Relaxed surfaces of Ir2W2C (P63/mmc)

Miller indices refer to the conventional cell with roughly a = 2.8 Å, c = 18.6 Å. A slab's termination, or an adsorbate's site, needn't be the most stable one. Unless it was free, the lattice is the bulk crystal's, which may come from another functional.

A (0001) slab (2 C, 4 Ir and 4 W atoms), relaxed in r2SCAN:
10
Lattice="2.8325 0 0 -1.4163 2.453 0 0 0 31.2565" pbc="T T F"
Ir 1.416 0.818 7.413
W 0 0 9.491
C 1.416 0.818 10.903
W 0 0 12.312
Ir 1.416 0.818 14.444
Ir 0 1.635 16.813
W 0 0 18.944
C 0 1.635 20.353
W 0 0 21.765
Ir 0 1.635 23.844
